Relaxed structures: Pnma PtSi(011) on Fm-3m InTe(100)

4 cells of PtSi(011) on 8 of InTe(100), with [1-11] along [011]; the film is strained by +1.6% and −3.0% in the plane and +0.8% along its normal. The learned potential PET-MAD placed the film on the substrate, for up to three pairs of terminations. DFT then relaxed up to 6 Å on each side of the interface, with the rest of the substrate held and the rest of the film rigid, and the same atoms of each slab alone.

The interface (32 In, 64 Pt, 64 Si and 32 Te atoms), relaxed in r2SCAN+rVV10:
192
Lattice="-8.7645 0 0 -4.3823 -17.5291 0 0 0 36" pbc="T T F"
Te -8.767 -13.152 6.511
Te -4.385 -13.152 6.511
Te -8.767 -8.769 6.511
Te -4.385 -8.769 6.511
Te -8.767 -4.387 6.511
Te -4.385 -4.387 6.511
Te -4.385 -0.005 6.511
Te -0.003 -0.005 6.511
In -10.959 -15.347 6.796
In -6.577 -15.347 6.796
In -10.959 -10.964 6.796
In -6.577 -10.964 6.796
In -6.577 -6.582 6.796
In -2.194 -6.582 6.796
In -6.577 -2.2 6.796
In -2.194 -2.2 6.796
In -8.763 -13.152 9.624
In -4.381 -13.152 9.624
In -8.763 -8.77 9.624
In -4.381 -8.77 9.624
In -8.763 -4.387 9.624
In -4.381 -4.387 9.624
In -8.763 -0.005 9.624
In -4.381 -0.005 9.624
Te -10.956 -15.341 9.808
Te -6.574 -15.341 9.808
Te -10.956 -10.959 9.808
Te -6.574 -10.959 9.808
Te -6.574 -6.577 9.808
Te -2.191 -6.577 9.808
Te -6.574 -2.195 9.808
Te -2.191 -2.195 9.808
Te -8.776 -0.072 12.68
In -10.88 -10.912 12.832
Te -8.745 -4.387 12.815
Te -4.338 -4.311 12.809
In -6.615 -2.238 12.802
Te -4.446 -0.075 12.798
In -6.608 -15.37 12.868
In -10.98 -15.32 12.865
Te -8.851 -13.153 12.874
Te -4.416 -13.141 12.919
In -6.45 -6.559 12.901
In -2.226 -6.53 12.906
In -2.133 -2.218 12.935
In -6.656 -10.895 13.013
Te -4.334 -8.788 12.956
Te -8.755 -8.651 13.071
Te -6.654 -2.215 15.638
Te -11.404 -15.812 15.68
Te -2.107 -2.031 15.816
In -4.492 -0.123 15.823
In -4.537 -13.147 15.883
Te -10.945 -10.946 15.912
Te -2.135 -6.228 15.949
Te -7.163 -15.097 15.997
Te -6.218 -6.546 15.952
Te -6.779 -11.032 16.071
In -8.405 -4.499 16.224
In -8.88 -8.366 16.284
In -4.491 -9.084 16.394
In -4.383 -3.862 16.506
In -9.689 -13.682 16.672
In -4.815 -17.379 17.106
Si -7.21 -9.631 18.349
Si -3.986 -13.714 18.427
Si -5.146 -6.553 18.427
Si -1.857 -5.112 18.377
Si -8.267 -2.092 18.401
Si -4.996 -0.518 18.434
Si -10.496 -10.942 18.487
Si -7.143 -15.29 18.564
Pt -8.402 -4.464 19.062
Pt -10.496 -13.269 19.248
Pt -9.37 -8.867 19.184
Pt -5.065 -8.869 19.159
Pt -4.017 -4.482 19.181
Pt -7.153 -0.061 19.449
Pt -2.793 -0.096 19.399
Pt -4.951 -15.818 19.456
Pt -6.099 -13.233 19.46
Pt -6.084 -2.604 19.459
Pt -9.271 -15.811 19.621
Pt -3.841 -11.455 19.628
Pt -8.301 -11.433 19.592
Pt -2.859 -7.027 19.568
Pt -1.644 -2.659 19.6
Pt -7.148 -7.032 19.679
Si -2.842 -9.321 20.244
Si -11.509 -15.275 20.313
Si -6.043 -10.898 20.335
Si -9.369 -6.536 20.251
Si -6.226 -4.893 20.276
Si -3.858 -2.181 20.297
Si -8.315 -13.713 20.387
Si -0.605 -0.619 20.404
Si -9.049 -9.838 21.416
Si -5.874 -8.268 21.409
Si -3.599 -5.457 21.409
Si -9.161 -3.899 21.359
Si -8.083 -17.033 21.504
Si -5.753 -14.251 21.544
Si -11.352 -12.654 21.452
Si -6.838 -1.146 21.504
Pt -5.845 -16.545 22.302
Pt -9.141 -12.133 22.344
Pt -3.676 -7.751 22.333
Pt -6.952 -3.421 22.304
Pt -10.234 -16.539 22.366
Pt -4.749 -12.144 22.379
Pt -8.041 -7.777 22.369
Pt -2.54 -3.406 22.352
Pt -11.24 -10.287 22.531
Pt -10.141 -5.96 22.542
Pt -12.329 -14.73 22.602
Pt -6.854 -10.32 22.593
Pt -5.77 -5.928 22.582
Pt -4.662 -1.605 22.594
Pt -7.952 -14.695 22.656
Pt -9.031 -1.571 22.669
Si -12.407 -17.002 23.485
Si -10.13 -14.181 23.493
Si -6.935 -12.591 23.495
Si -4.639 -9.795 23.476
Si -10.223 -8.231 23.462
Si -7.952 -5.432 23.474
Si -4.729 -3.879 23.465
Si -2.454 -1.072 23.493
Si -6.619 -15.908 24.542
Si -9.906 -11.525 24.542
Si -4.428 -7.143 24.542
Si -7.715 -2.761 24.542
Si -9.824 -17.459 24.55
Si -4.346 -13.076 24.55
Si -7.633 -8.694 24.55
Si -2.155 -4.312 24.55
Pt -8.803 -15.381 25.431
Pt -4.422 -15.366 25.436
Pt -7.709 -10.983 25.436
Pt -3.325 -10.998 25.431
Pt -6.612 -6.616 25.431
Pt -2.231 -6.601 25.436
Pt -5.518 -2.219 25.436
Pt -1.134 -2.234 25.431
Pt -10.905 -13.53 25.703
Pt -6.504 -13.539 25.693
Pt -9.791 -9.156 25.693
Pt -5.427 -9.147 25.703
Pt -8.713 -4.765 25.703
Pt -4.313 -4.774 25.693
Pt -7.6 -0.392 25.693
Pt -3.236 -0.383 25.703
Si -5.392 -17.443 26.592
Si -10.996 -15.814 26.583
Si -8.678 -13.06 26.592
Si -5.518 -11.432 26.583
Si -3.201 -8.678 26.592
Si -8.805 -7.049 26.583
Si -6.487 -4.296 26.592
Si -3.327 -2.667 26.583
Si -8.43 -16.335 27.724
Si -5.244 -14.745 27.725
Si -11.717 -11.953 27.724
Si -8.53 -10.362 27.725
Si -6.239 -7.571 27.724
Si -3.053 -5.98 27.725
Si -9.525 -3.188 27.724
Si -6.339 -1.598 27.725
Pt -11.777 -14.27 28.511
Pt -7.457 -14.233 28.499
Pt -10.743 -9.851 28.499
Pt -6.299 -9.888 28.511
Pt -9.586 -5.505 28.511
Pt -5.265 -5.468 28.499
Pt -8.552 -1.086 28.499
Pt -4.108 -1.123 28.511
Pt -10.632 -16.816 28.702
Pt -6.239 -16.806 28.719
Pt -9.525 -12.424 28.719
Pt -5.154 -12.434 28.702
Pt -8.441 -8.051 28.702
Pt -4.048 -8.042 28.719
Pt -7.334 -3.659 28.719
Pt -2.963 -3.669 28.702
Si -12.817 -16.253 29.563
Si -9.575 -14.767 29.558
Si -7.339 -11.871 29.563
Si -4.097 -10.385 29.558
Si -10.626 -7.489 29.563
Si -7.384 -6.002 29.558
Si -5.148 -3.106 29.563
Si -1.906 -1.62 29.558

The strained slab of Pnma PtSi(011) alone (64 Pt and 64 Si atoms), relaxed in r2SCAN+rVV10:
128
Lattice="-8.7645 0 0 -4.3823 -17.5291 0 0 0 25.6" pbc="T T F"
Si -7.155 -15.316 7.184
Si -3.932 -13.783 7.178
Si -10.442 -10.934 7.184
Si -7.219 -9.401 7.178
Si -4.964 -6.552 7.184
Si -1.741 -5.019 7.178
Si -8.251 -2.17 7.184
Si -5.028 -0.636 7.178
Pt -10.501 -13.243 8.141
Pt -5.023 -8.861 8.141
Pt -8.309 -4.479 8.141
Pt -2.832 -0.096 8.141
Pt -6.101 -13.254 8.164
Pt -9.388 -8.872 8.164
Pt -3.91 -4.489 8.164
Pt -7.197 -0.107 8.164
Pt -9.319 -15.859 8.327
Pt -4.998 -15.809 8.328
Pt -3.841 -11.477 8.327
Pt -8.284 -11.426 8.328
Pt -7.128 -7.095 8.327
Pt -2.807 -7.044 8.328
Pt -6.093 -2.662 8.328
Pt -1.65 -2.712 8.327
Si -11.525 -15.313 9.063
Si -8.316 -13.757 9.066
Si -6.047 -10.931 9.063
Si -2.838 -9.374 9.066
Si -9.334 -6.549 9.063
Si -6.124 -4.992 9.066
Si -3.856 -2.167 9.063
Si -0.647 -0.61 9.066
Si -8.1 -17.013 10.23
Si -5.759 -14.297 10.243
Si -11.386 -12.631 10.23
Si -9.046 -9.914 10.243
Si -5.909 -8.248 10.23
Si -3.568 -5.532 10.243
Si -9.195 -3.866 10.23
Si -6.855 -1.15 10.243
Pt -10.258 -16.571 11.141
Pt -5.877 -16.555 11.139
Pt -9.164 -12.173 11.139
Pt -4.78 -12.189 11.141
Pt -8.067 -7.806 11.141
Pt -3.686 -7.79 11.139
Pt -6.973 -3.408 11.139
Pt -2.589 -3.424 11.141
Pt -12.347 -14.75 11.382
Pt -7.986 -14.716 11.378
Pt -6.869 -10.367 11.382
Pt -11.272 -10.334 11.378
Pt -10.156 -5.985 11.382
Pt -5.795 -5.951 11.378
Pt -9.081 -1.569 11.378
Pt -4.678 -1.603 11.382
Si -12.431 -17.027 12.252
Si -10.152 -14.212 12.263
Si -6.953 -12.645 12.252
Si -4.674 -9.83 12.263
Si -10.24 -8.262 12.252
Si -7.961 -5.448 12.263
Si -4.762 -3.88 12.252
Si -2.483 -1.065 12.263
Si -9.858 -17.483 13.33
Si -6.653 -15.932 13.322
Si -4.38 -13.101 13.33
Si -9.94 -11.55 13.322
Si -7.667 -8.719 13.33
Si -4.462 -7.168 13.322
Si -2.189 -4.337 13.33
Si -7.749 -2.786 13.322
Pt -8.837 -15.405 14.211
Pt -4.456 -15.39 14.216
Pt -7.743 -11.008 14.216
Pt -3.359 -11.023 14.211
Pt -6.646 -6.641 14.211
Pt -2.265 -6.625 14.216
Pt -1.168 -2.258 14.211
Pt -5.552 -2.243 14.216
Pt -10.939 -13.554 14.483
Pt -6.538 -13.563 14.473
Pt -9.825 -9.181 14.473
Pt -5.461 -9.172 14.483
Pt -8.747 -4.79 14.483
Pt -4.347 -4.798 14.473
Pt -7.634 -0.416 14.473
Pt -3.27 -0.407 14.483
Si -5.426 -17.467 15.372
Si -11.03 -15.838 15.363
Si -8.712 -13.085 15.372
Si -5.552 -11.456 15.363
Si -3.235 -8.703 15.372
Si -8.839 -7.074 15.363
Si -6.521 -4.321 15.372
Si -3.361 -2.692 15.363
Si -8.464 -16.36 16.504
Si -5.278 -14.769 16.505
Si -11.751 -11.977 16.504
Si -8.564 -10.387 16.505
Si -6.273 -7.595 16.504
Si -3.086 -6.005 16.505
Si -9.559 -3.213 16.504
Si -6.373 -1.623 16.505
Pt -11.811 -14.295 17.291
Pt -7.49 -14.258 17.28
Pt -10.777 -9.875 17.28
Pt -6.333 -9.912 17.291
Pt -9.62 -5.53 17.291
Pt -5.299 -5.493 17.28
Pt -8.586 -1.111 17.28
Pt -4.142 -1.148 17.291
Pt -10.666 -16.84 17.482
Pt -6.273 -16.831 17.499
Pt -5.188 -12.458 17.482
Pt -9.559 -12.448 17.499
Pt -8.475 -8.076 17.482
Pt -4.082 -8.066 17.499
Pt -7.368 -3.684 17.499
Pt -2.997 -3.694 17.482
Si -4.087 -16.278 18.343
Si -9.609 -14.792 18.338
Si -7.373 -11.895 18.343
Si -4.131 -10.409 18.338
Si -1.895 -7.513 18.343
Si -7.418 -6.027 18.338
Si -5.182 -3.131 18.343
Si -1.94 -1.645 18.338
